Relaxed crystal structures

LuScAl2O6 (P-3m1), relaxed in r2SCAN:
{"group": "P-3m1", "cell": {"a": 3.292, "c": 11.516}, "sites": [["Lu", "1a", 0, 0, 0], ["Sc", "1b", 0, 0, 0.5], ["Al", "2d", "1/3", "2/3", 0.2553], ["O", "2c", 0, 0, 0.2554], ["O", "2d", "1/3", "2/3", 0.0949], ["O", "2d", "1/3", "2/3", 0.4151]]}

LuScAl2O6 (P31m), no spin, relaxed in r2SCAN:
{"group": "P31m", "cell": {"a": 5.701, "c": 11.395}, "sites": [["Lu", "1a", 0, 0, 0.02], ["Lu", "2b", "1/3", "2/3", -0.0281], ["Sc", "1a", 0, 0, 0.5137], ["Sc", "2b", "1/3", "2/3", 0.4754], ["Al", "3c", 0.3357, 0, 0.2459], ["Al", "3c", 0.6668, 0, 0.7358], ["O", "1a", 0, 0, 0.2259], ["O", "2b", "1/3", "2/3", 0.2616], ["O", "1a", 0, 0, 0.714], ["O", "2b", "1/3", "2/3", 0.7513], ["O", "3c", 0.3635, 0, 0.0861], ["O", "3c", 0.3087, 0, 0.4058], ["O", "3c", 0.6419, 0, 0.5767], ["O", "3c", 0.6982, 0, 0.8962]]}

LuAlB2O6 (C2/c), relaxed in PBE0:
{"group": "C2/c", "cell": {"a": 8.816, "b": 8.16, "c": 4.884, "beta": 106.08}, "sites": [["Lu", "4e", 0, 0.3237, 0.25], ["Al", "4e", 0, 0.9021, 0.25], ["B", "8f", 0.2868, 0.0911, 0.2208], ["O", "8f", 0.1148, 0.0849, 0.1369], ["O", "8f", 0.3596, 0.2455, 0.3164], ["O", "8f", 0.3484, 0.0248, 0.9852]]}

LuAlB2O6 (R-3), relaxed in PBE0:
{"group": "R-3", "cell": {"a": 4.671, "c": 15.095}, "sites": [["Lu", "3a", 0, 0, 0], ["Al", "3b", 0, 0, 0.5], ["B", "6c", 0, 0, 0.2386], ["O", "18f", 0.0363, 0.3102, 0.2417]]}

LuCo(BO3)2 (R-3), relaxed in r2SCAN:
{"group": "R-3", "cell": {"a": 4.659, "c": 15.091}, "sites": [["Lu", "3a", 0, 0, 0], ["Co", "3b", 0, 0, 0.5], ["B", "6c", 0, 0, 0.2368], ["O", "18f", 0.0309, 0.3092, 0.2414]]}

LuYB2O6 (P-1), relaxed in r2SCAN:
{"group": "P-1", "cell": {"a": 6.492, "b": 6.489, "c": 9.504, "alpha": 109.54, "beta": 109.59, "gamma": 60.09}, "sites": [["Lu", "1c", 0, 0.5, 0], ["Lu", "2i", 0.6565, 0.1713, 0.0006], ["Y", "1f", 0.5, 0, 0.5], ["Y", "2i", 0.8301, 0.3407, 0.4992], ["B", "2i", 0.0812, 0.1576, 0.2434], ["B", "2i", 0.8407, 0.917, 0.2503], ["B", "2i", 0.324, 0.6743, 0.2473], ["O", "2i", 0.0329, 0.2184, 0.099], ["O", "2i", 0.7826, 0.9659, 0.3961], ["O", "2i", 0.1292, 0.3147, 0.3864], ["O", "2i", 0.6814, 0.8697, 0.1093], ["O", "2i", 0.4812, 0.6147, 0.3907], ["O", "2i", 0.387, 0.5146, 0.1059], ["O", "2i", 0.0819, 0.6983, 0.2483], ["O", "2i", 0.2994, 0.9156, 0.2442], ["O", "2i", 0.8631, 0.1344, 0.2459]]}
